Relaxed structures from a DFT study of an O vacancy holding one H in amorphous InGaZnO4

They can include metastable forms and reference structures, such as a clean host or a free molecule. Learned potentials proposed many of the starting structures, and made any amorphous part.

A periodic cell (Ga24HIn24O95Zn24, charge +1), relaxed in HSE06:
168
Lattice="12.9318 0 0 0 12.9318 0 0 0 12.9318" pbc="T T T"
O 10.511 7.776 0.006
O 11.071 1.634 0.081
O 4.647 8.631 0.061
In 7.706 3.454 0.16
Zn 2.745 8.87 0.162
In 6.347 7.153 0.327
Zn 11.19 6.033 0.419
O 0.157 6.378 0.365
O 7.891 1.361 0.505
O 1.632 11.965 0.455
O 2.553 1.629 0.684
Ga 3.282 5.523 0.716
O 7.7 5.511 0.68
O 4.982 0.899 0.837
Ga 1.362 2.98 0.942
Ga 0.289 10.843 1.033
O 1.188 9.197 1.113
In 5.572 10.154 1.221
O 4.869 6.006 1.408
In 10.99 3.22 1.538
Ga 8.662 11.551 1.571
Ga 0.597 7.56 1.673
Zn 10.443 8.586 1.745
Zn 2.765 12.817 1.729
O 2.176 4.404 1.757
O 6.789 8.601 1.913
O 6.837 11.777 1.93
O 12.902 2.549 2.006
O 8.925 3.323 1.986
O 10.838 5.295 2.242
O 9.551 10.153 2.345
O 4.062 11.274 2.362
In 8.726 5.447 2.477
O 9.628 12.852 2.472
O 2.007 6.744 2.554
O 12.613 11.064 2.742
In 8.426 1.486 2.817
O 12.183 8.095 2.831
In 5.317 0.116 2.911
Zn 5.41 5.477 3.088
O 9.373 7.407 3.075
O 6.47 1.791 3.242
O 3.11 0.727 3.415
Ga 1.492 5.028 3.395
Zn 10.875 11.647 3.44
In 8.033 8.958 3.527
O 7.164 5.053 3.804
Zn 0.398 9.626 3.818
Ga 12.921 2.317 3.855
O 11.132 2.72 3.883
O 2.409 9.133 3.92
Zn 3.267 2.572 4.027
In 11.15 6.547 3.957
Ga 2.944 7.421 4.014
Ga 3.688 10.501 4.032
O 4.605 3.896 4.067
O 1.502 3.32 4.172
O 4.687 6.915 4.346
O 5.324 9.737 4.327
O 12.863 5.455 4.373
O 0.306 0.717 4.672
In 6.461 3.147 4.812
O 8.325 10.416 4.893
O 5.408 12.498 4.941
Ga 2.042 0.219 4.978
O 8.532 2.265 5.018
O 9.509 5.169 4.977
O 2.388 5.865 4.969
Ga 10.035 3.344 5.173
O 7.265 7.608 5.296
O 2.717 11.471 5.268
O 10.713 11.987 5.322
Zn 4.273 5.255 5.548
Ga 5.489 8.301 5.458
Zn 6.619 11.1 5.469
Ga 7.679 5.778 5.555
O 0.156 9.676 5.716
O 3.031 1.504 5.902
Ga 0.848 5.463 6.013
O 11.23 7.167 5.961
Zn 12.129 12.834 6.228
O 6.246 4.795 6.264
Ga 9.434 11.117 6.35
In 4.766 0.525 6.643
Zn 8.057 1.239 6.645
O 6.226 2.072 6.662
O 4.143 8.191 6.702
Ga 12.456 8.309 6.678
Zn 1.521 10.695 6.662
O 7.844 12.227 6.786
O 10.537 3.555 6.913
O 0.643 3.888 6.88
O 6.323 9.609 6.871
O 3.626 4.331 7.059
In 10.371 5.646 7.101
O 0.856 6.972 7.072
O 9.693 9.393 7.119
O 0.967 12.542 7.056
O 8.419 6.186 7.319
In 7.98 8.365 7.266
In 2.361 2.787 7.408
Zn 2.581 7.631 7.588
In 5.332 3.672 7.982
In 4.564 9.884 7.974
O 11.695 1.109 8.104
O 2.4 9.677 8.11
O 10.262 11.682 8.061
O 5.08 11.98 8.14
In 12.135 3.269 8.306
O 4.161 1.744 8.36
O 12.324 8.766 8.462
O 11.684 5.392 8.647
O 8.475 1.139 8.671
Zn 10.68 9.9 8.769
In 7.107 12.268 8.78
Ga 10.18 0.348 8.92
In 0.545 0.251 8.968
O 1.207 2.381 9.099
O 7.358 7.771 9.141
Zn 12.478 6.939 9.228
H 3.38 5.942 9.274
Zn 7.722 5.853 9.292
O 3.078 6.881 9.322
O 6.665 4.136 9.517
O 3.953 4.352 9.722
In 1.112 9.573 9.78
O 0.047 11.298 9.759
Ga 4.354 0.758 9.9
O 7.693 10.697 9.908
Zn 7.467 2.317 10.009
O 5.085 9.348 9.957
O 11.279 3.059 10.216
Ga 6.904 9.085 10.336
O 6.211 0.659 10.366
O 3.135 12.339 10.36
O 9.295 5.84 10.475
O 10.196 9.317 10.585
In 2.131 3.848 10.692
O 10.207 12.754 10.713
O 0.213 7.825 10.833
Ga 10.027 4.239 10.984
Ga 5.217 4.519 11.041
In 4.071 7.708 10.966
O 0.114 0.678 11.073
Zn 4.083 10.783 11.105
Zn 9.206 10.895 11.143
O 3.472 1.847 11.164
O 2.657 9.415 11.173
O 8.708 2.969 11.318
Zn 11.93 11.95 11.287
O 5.54 6.284 11.406
Zn 9.206 7.594 11.399
Ga 1.049 6.252 11.635
Ga 12.114 2.249 11.652
Zn 11.694 8.878 11.807
In 2.019 0.424 11.879
O 7.508 8.398 11.919
O 5.88 3.163 12.133
O 0.727 3.106 12.164
Zn 9.484 0.805 12.365
O 5.437 11.234 12.354
O 3.545 4.113 12.455
O 2.66 6.845 12.472
O 10.844 4.34 12.616
O 11.987 10.617 12.642
In 6.535 12.914 12.648
O 8.572 11.839 12.687
Ga 4.256 2.346 12.828

A periodic cell (Ga24HIn24O95Zn24, charge +1), relaxed in r2SCAN:
168
Lattice="12.9318 0 0 0 12.9318 0 0 0 12.9318" pbc="T T T"
O 10.52 7.911 0.123
O 4.624 8.666 0.132
Zn 2.732 8.961 0.25
In 6.333 7.185 0.372
O 1.586 12.109 0.444
Zn 10.984 6.098 0.497
O 12.928 6.27 0.474
Ga 3.282 5.507 0.616
O 7.766 5.639 0.732
O 2.78 1.658 0.754
O 5.376 1.101 0.869
Ga 1.394 2.848 0.952
O 1.053 9.229 1.012
In 5.65 10.239 1.115
Ga 0.274 10.957 1.06
In 10.974 3.181 1.382
O 4.853 5.951 1.372
O 2.144 4.381 1.601
Ga 0.505 7.59 1.636
Ga 8.713 11.617 1.61
Zn 2.784 12.784 1.743
O 8.904 3.151 1.855
O 6.774 8.647 1.939
Zn 10.409 8.652 1.871
O 12.854 2.545 1.999
O 6.913 11.763 1.965
O 10.793 5.218 2.278
O 4.142 11.312 2.316
O 9.757 -0.001 2.427
O 1.973 6.761 2.401
In 8.716 5.356 2.548
O 9.551 10.229 2.479
O 12.685 11.073 2.815
In 5.453 0.14 2.886
O 12.161 8.112 2.877
Zn 5.428 5.381 3.028
O 9.342 7.396 3.13
Ga 1.448 5.032 3.19
In 8.811 1.569 3.272
O 3.133 0.724 3.392
O 6.755 1.649 3.409
Zn 10.93 11.618 3.475
In 7.96 8.943 3.598
Ga 2.971 7.391 3.845
O 2.482 9.121 3.755
Zn 0.468 9.581 3.814
Ga 12.857 2.342 3.887
O 7.152 4.981 3.86
Zn 3.245 2.558 3.973
O 11.012 2.641 3.998
O 1.492 3.323 4.034
O 4.62 3.83 4.045
In 11.137 6.541 3.979
Ga 3.743 10.519 3.977
O 12.836 5.367 4.228
O 4.715 6.891 4.197
O 5.274 9.659 4.491
O 0.243 0.727 4.675
O 2.404 5.783 4.734
In 6.446 3.098 4.849
Ga 1.992 0.229 4.904
O 5.329 12.399 4.934
O 9.492 5.2 5.04
O 8.203 10.306 5.071
O 2.597 11.449 5.082
O 8.587 2.333 5.28
O 10.689 11.925 5.337
Ga 10.089 3.426 5.37
O 7.218 7.551 5.403
Zn 4.251 5.293 5.46
Ga 5.396 8.14 5.537
Ga 7.643 5.735 5.642
Zn 6.484 10.994 5.641
O 0.365 9.346 5.715
Ga 0.934 5.177 5.792
O 2.985 1.506 5.864
O 11.372 7.09 5.99
O 6.123 4.797 6.277
Zn 12.043 12.888 6.343
Ga 9.414 11.034 6.402
Zn 1.531 10.63 6.485
In 4.721 0.517 6.612
O 0.489 3.576 6.561
O 6.17 2.064 6.691
Ga 12.806 7.958 6.74
Zn 8.014 1.234 6.816
O 4.132 7.525 6.773
O 7.805 12.182 6.852
O 3.366 4.482 7.015
O 0.955 12.49 7.018
O 10.479 3.718 7.111
O 1.033 6.486 7.099
O 6.043 9.449 7.06
In 10.366 5.786 7.206
O 9.607 9.318 7.268
In 2.229 2.707 7.415
O 8.365 6.092 7.444
In 7.857 8.331 7.407
O 11.571 1.149 7.891
In 5.146 3.693 7.931
Zn 2.977 6.23 7.948
O 10.367 11.623 8.007
H 12.862 5.795 8.059
In 4.207 9.166 8.124
In 12.16 3.127 8.248
O 2.389 10.229 8.19
O 3.996 1.88 8.339
O 5.03 12.3 8.321
O 12.384 8.488 8.451
O 12.042 5.49 8.555
Zn 10.888 9.886 8.744
Ga 10.24 0.309 8.839
O 8.525 1.132 8.75
In 7.081 12.248 8.844
In 1.289 12.194 9.001
O 1.156 2.852 9.178
O 2.864 7.644 9.258
O 7.399 7.622 9.323
Zn 7.636 5.658 9.436
O 6.364 4.076 9.497
O 3.758 4.733 9.632
Ga 4.427 0.686 9.733
Zn 11.735 7.14 9.715
In 1.263 9.08 9.7
O 0.002 10.79 9.788
O 7.717 10.648 9.948
O 5.092 9.335 10.05
Zn 7.57 2.384 10.135
O 11.356 3.162 10.227
O 6.25 0.691 10.317
O 2.987 12.374 10.252
O 10.158 6.336 10.41
Ga 6.891 9.049 10.399
In 1.962 4.152 10.641
O 10.319 9.379 10.609
O 10.341 12.661 10.618
O 0.259 0.498 10.742
O 8.49 4.182 10.656
Ga 10.269 4.528 10.856
Ga 5.085 4.597 10.974
In 3.985 7.725 11.046
O 0.09 7.832 11.049
Zn 4.051 10.831 11.085
Zn 9.261 10.942 11.107
O 3.771 1.698 11.196
Zn 12.064 11.845 11.167
O 2.634 9.525 11.29
Ga 12.277 2.039 11.379
O 5.503 6.355 11.423
Zn 9.275 7.809 11.454
Ga 0.899 6.279 11.766
In 2.066 0.636 11.857
O 7.544 8.464 12.011
Zn 11.754 9.056 11.987
O 8.105 1.731 12.061
O 0.904 2.764 12.094
O 5.937 3.427 12.19
Zn 9.705 0.679 12.256
O 3.523 4.134 12.291
O 5.42 11.394 12.289
In 6.643 0.148 12.41
O 2.564 6.888 12.506
O 10.392 4.423 12.678
O 8.618 11.955 12.709
O 11.224 1.642 12.822
Ga 4.441 2.406 12.805
In 7.939 3.728 12.794
O 11.859 10.82 12.768

A periodic cell (Ga24HIn24O95Zn24, charge +1), relaxed in HSE06:
168
Lattice="12.9318 0 0 0 12.9318 0 0 0 12.9318" pbc="T T T"
O 10.527 7.919 0.129
O 4.634 8.674 0.137
Zn 2.733 8.953 0.245
In 6.324 7.191 0.37
Zn 11.006 6.107 0.499
O 0.008 6.296 0.477
O 1.596 12.12 0.452
Ga 3.294 5.498 0.612
O 2.769 1.668 0.749
O 7.75 5.631 0.726
O 5.366 1.093 0.872
Ga 1.392 2.865 0.941
O 1.068 9.236 1.039
In 5.644 10.244 1.124
Ga 0.286 10.962 1.062
In 10.97 3.192 1.363
O 4.855 5.954 1.376
O 2.133 4.397 1.598
Ga 8.696 11.626 1.618
Ga 0.513 7.6 1.651
Zn 2.815 12.801 1.735
O 8.909 3.158 1.835
O 6.772 8.656 1.939
Zn 10.414 8.658 1.879
O 12.843 2.556 1.975
O 6.901 11.757 1.982
O 10.778 5.224 2.279
O 4.145 11.311 2.33
O 9.726 0.004 2.444
O 1.959 6.762 2.431
In 8.711 5.366 2.526
O 9.536 10.232 2.468
O 12.672 11.071 2.808
In 5.464 0.136 2.903
O 12.155 8.106 2.88
Zn 5.428 5.387 3.036
O 9.337 7.396 3.134
In 8.796 1.59 3.248
Ga 1.441 5.031 3.195
O 3.155 0.737 3.398
O 6.75 1.662 3.399
Zn 10.919 11.632 3.476
In 7.97 8.948 3.583
O 7.168 4.982 3.847
O 2.47 9.109 3.777
Zn 0.45 9.586 3.825
Ga 12.851 2.322 3.857
Ga 2.958 7.382 3.868
Zn 3.236 2.574 3.986
O 11.016 2.635 3.983
O 1.474 3.315 4.011
In 11.132 6.539 3.973
Ga 3.721 10.506 3.974
O 4.628 3.831 4.054
O 12.831 5.373 4.23
O 4.701 6.889 4.209
O 5.245 9.663 4.515
O 0.26 0.728 4.673
O 2.398 5.768 4.745
In 6.454 3.104 4.838
Ga 2.007 0.24 4.894
O 5.35 12.425 4.947
O 9.497 5.191 5.041
O 8.191 10.295 5.062
O 2.592 11.459 5.073
O 8.593 2.326 5.26
O 10.692 11.906 5.346
Ga 10.094 3.415 5.351
O 7.209 7.544 5.407
Zn 4.259 5.289 5.464
Ga 5.393 8.14 5.541
Ga 7.654 5.734 5.631
Zn 6.476 10.986 5.64
O 0.363 9.346 5.725
Ga 0.919 5.185 5.791
O 2.98 1.504 5.887
O 11.367 7.088 5.98
O 6.15 4.785 6.266
Ga 9.405 11.03 6.398
Zn 12.046 12.873 6.359
Zn 1.539 10.63 6.484
In 4.728 0.538 6.608
O 0.523 3.59 6.582
O 6.173 2.073 6.675
Ga 12.79 7.964 6.744
Zn 8.008 1.223 6.802
O 4.132 7.519 6.776
O 7.806 12.171 6.858
O 3.404 4.484 7.031
O 0.948 12.469 7.05
O 10.519 3.712 7.078
O 1.021 6.495 7.092
O 6.034 9.427 7.066
In 10.374 5.766 7.173
O 9.577 9.319 7.262
In 2.255 2.732 7.433
O 8.388 6.091 7.433
In 7.848 8.317 7.393
O 11.552 1.151 7.893
In 5.174 3.693 7.924
Zn 2.967 6.235 7.942
H 12.848 5.796 8.046
O 10.36 11.612 8.011
In 4.207 9.138 8.131
In 12.17 3.113 8.242
O 2.404 10.203 8.188
O 4.016 1.9 8.344
O 5.044 12.333 8.31
O 12.03 5.497 8.534
O 12.373 8.492 8.453
O 8.518 1.117 8.745
Zn 10.85 9.863 8.738
Ga 10.234 0.296 8.838
In 7.079 12.246 8.841
In 1.322 12.159 9.009
O 1.161 2.875 9.173
O 2.866 7.636 9.271
O 7.394 7.621 9.301
Zn 7.647 5.654 9.417
O 6.365 4.092 9.492
O 3.746 4.715 9.649
Ga 4.433 0.694 9.731
Zn 11.744 7.122 9.715
In 1.27 9.068 9.703
O 0.049 10.783 9.817
O 5.092 9.32 10.044
O 7.694 10.654 9.955
Zn 7.576 2.372 10.143
O 11.371 3.174 10.22
O 2.998 12.374 10.248
O 6.251 0.679 10.322
O 10.163 6.329 10.42
Ga 6.893 9.037 10.386
In 1.951 4.165 10.645
O 10.306 9.39 10.616
O 10.339 12.658 10.618
O 8.496 4.167 10.666
O 0.271 0.508 10.752
Ga 10.271 4.524 10.86
Ga 5.075 4.596 10.971
O 0.096 7.829 11.042
In 3.984 7.727 11.053
Zn 4.063 10.822 11.086
Zn 9.241 10.953 11.109
O 3.772 1.671 11.209
Zn 12.075 11.852 11.159
O 2.646 9.511 11.287
Ga 12.283 2.047 11.376
O 5.478 6.352 11.435
Zn 9.286 7.81 11.466
Ga 0.912 6.291 11.777
In 2.065 0.634 11.859
O 7.535 8.437 11.992
Zn 11.751 9.063 11.978
O 8.086 1.733 12.074
O 0.904 2.773 12.089
Zn 9.693 0.685 12.248
O 5.927 3.426 12.183
O 3.52 4.122 12.301
O 5.417 11.396 12.307
In 6.627 0.151 12.412
O 2.576 6.888 12.518
O 10.418 4.439 12.675
O 8.599 11.968 12.721
O 11.209 1.661 12.803
Ga 4.435 2.4 12.802
In 7.918 3.73 12.785
O 11.888 10.822 12.761
